Relaxed structures from a DFT study of the Al adatom on Al/Ni-terminated D513 Ni2Al3(01-11)

They can include metastable forms and reference structures, such as a clean host or a free molecule. Learned potentials proposed many of the starting structures, and made any amorphous part.

The clean face (10 Al and 7 Ni atoms), relaxed in r2SCAN with the first 7 atoms held:
17
Lattice="4.006 0 0 2.003 5.9765 0 0 0 24" pbc="T T F"
Ni 2.003 1.185 6.5
Al 4.006 2.671 6.861
Al 4.006 5.189 7.906
Ni 4.006 0.698 8.267
Al 2.003 1.949 8.796
Ni 4.006 3.199 9.325
Al 2.003 4.685 9.686
Al 4.006 1.218 10.704
Ni 2.003 2.707 11.083
Al 4.006 3.949 11.629
Ni 2.003 5.221 12.146
Al 2.003 0.705 12.483
Al 2.003 3.258 13.536
Ni 4.006 4.705 13.906
Al 2.003 5.846 14.591
Ni 2.003 1.2 14.822
Al 4.006 2.548 15.064

A slab (50 Al and 35 Ni atoms), relaxed in r2SCAN with the first 35 atoms held:
85
Lattice="10.015 -5.9765 0 10.015 5.9765 0 0 0 24" pbc="T T F"
Ni 2.003 1.185 6.5
Ni 6.009 1.185 6.5
Ni 10.015 1.185 6.5
Ni 14.021 1.185 6.5
Ni 18.027 1.185 6.5
Al 6.009 -3.306 6.861
Al 10.015 -3.306 6.861
Al 14.021 -3.306 6.861
Al 8.012 2.671 6.861
Al 12.018 2.671 6.861
Al 2.003 -0.788 7.906
Al 6.009 -0.788 7.906
Al 10.015 -0.788 7.906
Al 14.021 -0.788 7.906
Al 18.027 -0.788 7.906
Ni 10.015 -5.278 8.267
Ni 4.006 0.698 8.267
Ni 8.012 0.698 8.267
Ni 12.018 0.698 8.267
Ni 16.024 0.698 8.267
Al 8.012 -4.028 8.796
Al 12.018 -4.028 8.796
Al 6.009 1.949 8.796
Al 10.015 1.949 8.796
Al 14.021 1.949 8.796
Ni 6.009 -2.778 9.325
Ni 10.015 -2.778 9.325
Ni 14.021 -2.778 9.325
Ni 8.012 3.199 9.325
Ni 12.018 3.199 9.325
Al 4.006 -1.292 9.686
Al 8.012 -1.292 9.686
Al 12.018 -1.292 9.686
Al 16.024 -1.292 9.686
Al 10.015 4.685 9.686
Al 10.015 -4.759 10.704
Al 4.006 1.217 10.704
Al 8.012 1.217 10.704
Al 12.018 1.217 10.704
Al 16.024 1.217 10.704
Ni 8.012 -3.271 11.083
Ni 12.018 -3.271 11.083
Ni 6.009 2.706 11.083
Ni 10.015 2.706 11.083
Ni 14.021 2.706 11.083
Al 6.009 -2.029 11.629
Al 10.015 -2.029 11.629
Al 14.021 -2.029 11.629
Al 8.012 3.948 11.629
Al 12.018 3.948 11.629
Ni 4.006 -0.757 12.146
Ni 8.012 -0.757 12.146
Ni 12.018 -0.757 12.146
Ni 16.024 -0.757 12.146
Ni 10.015 5.22 12.146
Al 2.003 0.703 12.483
Al 6.009 0.703 12.483
Al 10.015 0.703 12.483
Al 14.021 0.703 12.483
Al 18.027 0.703 12.483
Al 8.012 -2.721 13.536
Al 12.018 -2.721 13.536
Al 6.009 3.256 13.536
Al 10.015 3.256 13.536
Al 14.021 3.256 13.536
Ni 6.009 -1.274 13.906
Ni 10.015 -1.274 13.906
Ni 14.021 -1.274 13.906
Ni 8.012 4.702 13.906
Ni 12.018 4.702 13.906
Al 4.006 -0.136 14.593
Al 8.012 -0.136 14.593
Al 12.018 -0.136 14.593
Al 16.024 -0.136 14.593
Al 10.015 5.841 14.593
Ni 8.012 -4.78 14.82
Ni 2.003 1.196 14.82
Ni 6.009 1.196 14.82
Ni 10.015 1.196 14.82
Ni 14.021 1.197 14.82
Al 6.009 -3.43 15.062
Al 10.015 -3.43 15.062
Al 14.021 -3.43 15.062
Al 8.012 2.547 15.062
Al 12.018 2.547 15.062

A slab (51 Al and 35 Ni atoms), relaxed in r2SCAN with the first 35 atoms held:
86
Lattice="10.015 -5.9765 0 10.015 5.9765 0 0 0 24" pbc="T T F"
Ni 2.003 1.185 6.5
Ni 6.009 1.185 6.5
Ni 10.015 1.185 6.5
Ni 14.021 1.185 6.5
Ni 18.027 1.185 6.5
Al 6.009 -3.306 6.861
Al 10.015 -3.306 6.861
Al 14.021 -3.306 6.861
Al 8.012 2.671 6.861
Al 12.018 2.671 6.861
Al 2.003 -0.788 7.906
Al 6.009 -0.788 7.906
Al 10.015 -0.788 7.906
Al 14.021 -0.788 7.906
Al 18.027 -0.788 7.906
Ni 10.015 -5.278 8.267
Ni 4.006 0.698 8.267
Ni 8.012 0.698 8.267
Ni 12.018 0.698 8.267
Ni 16.024 0.698 8.267
Al 8.012 -4.028 8.796
Al 12.018 -4.028 8.796
Al 6.009 1.949 8.796
Al 10.015 1.949 8.796
Al 14.021 1.949 8.796
Ni 6.009 -2.778 9.325
Ni 10.015 -2.778 9.325
Ni 14.021 -2.778 9.325
Ni 8.012 3.199 9.325
Ni 12.018 3.199 9.325
Al 4.006 -1.292 9.686
Al 8.012 -1.292 9.686
Al 12.018 -1.292 9.686
Al 16.024 -1.292 9.686
Al 10.015 4.685 9.686
Al 10.015 -4.755 10.702
Al 4.006 1.222 10.702
Al 8.019 1.221 10.705
Al 12.018 1.223 10.713
Al 16.017 1.221 10.705
Ni 8.011 -3.264 11.089
Ni 12.018 -3.272 11.059
Ni 6.01 2.712 11.089
Ni 10.017 2.71 11.094
Ni 14.019 2.71 11.094
Al 6.01 -2.027 11.633
Al 10.013 -2.013 11.628
Al 14.023 -2.013 11.628
Al 8.011 3.949 11.633
Al 12.018 3.958 11.635
Ni 4.01 -0.748 12.141
Ni 12.018 -0.746 12.141
Ni 10.011 5.228 12.141
Ni 8.024 -0.756 12.15
Ni 16.012 -0.756 12.15
Al 2.003 0.691 12.499
Al 6.012 0.709 12.471
Al 10.003 0.706 12.507
Al 14.033 0.706 12.507
Al 18.024 0.709 12.471
Al 12.018 -2.796 13.373
Al 8.021 -2.715 13.531
Al 6 3.261 13.531
Al 10.012 3.283 13.543
Al 14.024 3.283 13.543
Ni 6.021 -1.252 13.908
Ni 8 4.725 13.908
Ni 12.018 4.738 13.918
Ni 10.095 -1.289 14
Ni 13.941 -1.289 14
Al 12.018 0.097 14.436
Al 3.996 -0.104 14.573
Al 8.038 -0.112 14.563
Al 15.998 -0.112 14.563
Al 10.025 5.872 14.574
Ni 6.034 1.188 14.81
Ni 18.002 1.189 14.81
Ni 12.018 -4.65 14.927
Ni 10.003 1.269 14.853
Ni 14.033 1.269 14.853
Al 9.927 -3.465 15.123
Al 14.109 -3.465 15.123
Al 6.026 -3.393 15.074
Al 7.995 2.584 15.074
Al 12.018 2.668 15.132
Al 12.018 -2.127 15.875

A slab (51 Al and 35 Ni atoms), relaxed in r2SCAN with the first 35 atoms held:
86
Lattice="10.015 -5.9765 0 10.015 5.9765 0 0 0 24" pbc="T T F"
Ni 2.003 1.185 6.5
Ni 6.009 1.185 6.5
Ni 10.015 1.185 6.5
Ni 14.021 1.185 6.5
Ni 18.027 1.185 6.5
Al 6.009 -3.306 6.861
Al 10.015 -3.306 6.861
Al 14.021 -3.306 6.861
Al 8.012 2.671 6.861
Al 12.018 2.671 6.861
Al 2.003 -0.788 7.906
Al 6.009 -0.788 7.906
Al 10.015 -0.788 7.906
Al 14.021 -0.788 7.906
Al 18.027 -0.788 7.906
Ni 10.015 -5.278 8.267
Ni 4.006 0.698 8.267
Ni 8.012 0.698 8.267
Ni 12.018 0.698 8.267
Ni 16.024 0.698 8.267
Al 8.012 -4.028 8.796
Al 12.018 -4.028 8.796
Al 6.009 1.949 8.796
Al 10.015 1.949 8.796
Al 14.021 1.949 8.796
Ni 6.009 -2.778 9.325
Ni 10.015 -2.778 9.325
Ni 14.021 -2.778 9.325
Ni 8.012 3.199 9.325
Ni 12.018 3.199 9.325
Al 4.006 -1.292 9.686
Al 8.012 -1.292 9.686
Al 12.018 -1.292 9.686
Al 16.024 -1.292 9.686
Al 10.015 4.685 9.686
Al 10.022 -4.759 10.701
Al 4.006 1.219 10.709
Al 8.005 1.217 10.701
Al 12.017 1.221 10.706
Al 16.024 1.221 10.706
Ni 8.013 -3.269 11.085
Ni 12.019 -3.269 11.094
Ni 6.008 2.708 11.094
Ni 10.014 2.708 11.085
Ni 14.021 2.709 11.09
Al 6.008 -2.026 11.633
Al 10.016 -2.035 11.638
Al 14.021 -2.016 11.591
Al 8.011 3.942 11.637
Al 12.019 3.95 11.633
Ni 8.01 -0.754 12.146
Ni 12.02 -0.762 12.127
Ni 16.022 -0.762 12.127
Ni 10.017 5.222 12.146
Ni 4.006 -0.756 12.152
Al 2.003 0.708 12.495
Al 6.009 0.708 12.495
Al 10.002 0.707 12.473
Al 14.021 0.725 12.502
Al 18.04 0.707 12.473
Al 8.005 -2.712 13.541
Al 10.021 3.264 13.541
Al 12.071 -2.719 13.56
Al 5.956 3.258 13.56
Al 14.021 3.258 13.554
Ni 6.002 -1.269 13.913
Ni 10.015 -1.265 13.905
Ni 14.021 -1.26 13.863
Ni 8.011 4.712 13.905
Ni 12.025 4.708 13.914
Al 11.979 -0.032 14.462
Al 16.062 -0.031 14.462
Al 4.006 -0.104 14.58
Al 8.006 -0.122 14.582
Al 10.021 5.855 14.582
Ni 12.021 -4.769 14.838
Ni 8.033 -4.748 14.818
Ni 6.006 1.207 14.838
Ni 9.993 1.229 14.818
Ni 14.021 1.169 14.958
Al 6.008 -3.385 15.111
Al 10.038 -3.405 15.056
Al 7.988 2.572 15.056
Al 12.018 2.591 15.111
Al 14.021 -3.421 15.295
Al 14.021 -0.911 16.205

A slab (51 Al and 35 Ni atoms), relaxed in r2SCAN with the first 35 atoms held:
86
Lattice="10.015 -5.9765 0 10.015 5.9765 0 0 0 24" pbc="T T F"
Ni 2.003 1.185 6.5
Ni 6.009 1.185 6.5
Ni 10.015 1.185 6.5
Ni 14.021 1.185 6.5
Ni 18.027 1.185 6.5
Al 6.009 -3.306 6.861
Al 10.015 -3.306 6.861
Al 14.021 -3.306 6.861
Al 8.012 2.671 6.861
Al 12.018 2.671 6.861
Al 2.003 -0.788 7.906
Al 6.009 -0.788 7.906
Al 10.015 -0.788 7.906
Al 14.021 -0.788 7.906
Al 18.027 -0.788 7.906
Ni 10.015 -5.278 8.267
Ni 4.006 0.698 8.267
Ni 8.012 0.698 8.267
Ni 12.018 0.698 8.267
Ni 16.024 0.698 8.267
Al 8.012 -4.028 8.796
Al 12.018 -4.028 8.796
Al 6.009 1.949 8.796
Al 10.015 1.949 8.796
Al 14.021 1.949 8.796
Ni 6.009 -2.778 9.325
Ni 10.015 -2.778 9.325
Ni 14.021 -2.778 9.325
Ni 8.012 3.199 9.325
Ni 12.018 3.199 9.325
Al 4.006 -1.292 9.686
Al 8.012 -1.292 9.686
Al 12.018 -1.292 9.686
Al 16.024 -1.292 9.686
Al 10.015 4.685 9.686
Al 9.997 -4.755 10.701
Al 4.024 1.221 10.701
Al 8.036 1.22 10.707
Al 12.018 1.226 10.703
Al 16 1.22 10.707
Ni 8.008 -3.273 11.082
Ni 12.018 -3.282 11.064
Ni 6.013 2.704 11.082
Ni 10.025 2.718 11.102
Ni 14.011 2.718 11.102
Al 6.011 -2.024 11.622
Al 10.014 -2.005 11.614
Al 14.021 -2.005 11.614
Al 8.01 3.953 11.622
Al 12.018 3.956 11.664
Ni 4.006 -0.747 12.15
Ni 12.018 -0.731 12.14
Ni 10.015 5.229 12.15
Ni 8.035 -0.758 12.158
Ni 16.001 -0.758 12.158
Al 2.003 0.672 12.429
Al 6.033 0.703 12.474
Al 10.033 0.711 12.513
Al 14.003 0.711 12.513
Al 18.003 0.703 12.474
Al 12.018 -2.771 13.361
Al 8.031 -2.735 13.51
Al 5.99 3.242 13.51
Al 10.007 3.284 13.546
Al 14.028 3.284 13.546
Ni 6.06 -1.272 13.891
Ni 7.96 4.704 13.891
Ni 10.051 -1.285 13.963
Ni 13.985 -1.285 13.963
Ni 2.003 -1.137 14.011
Al 4.136 -0.128 14.548
Al 9.884 5.848 14.548
Al 8.039 -0.11 14.577
Al 12.018 -0.107 14.632
Al 15.996 -0.11 14.577
Ni 7.973 -4.754 14.827
Ni 6.047 1.222 14.827
Ni 10.024 1.248 14.844
Ni 14.011 1.248 14.843
Al 6.016 -3.398 15.069
Al 8.005 2.579 15.069
Al 12.018 2.599 15.09
Al 9.847 -3.325 15.285
Al 14.189 -3.325 15.286
Al 2.003 1.109 15.355
Ni 12.018 -2.437 15.553
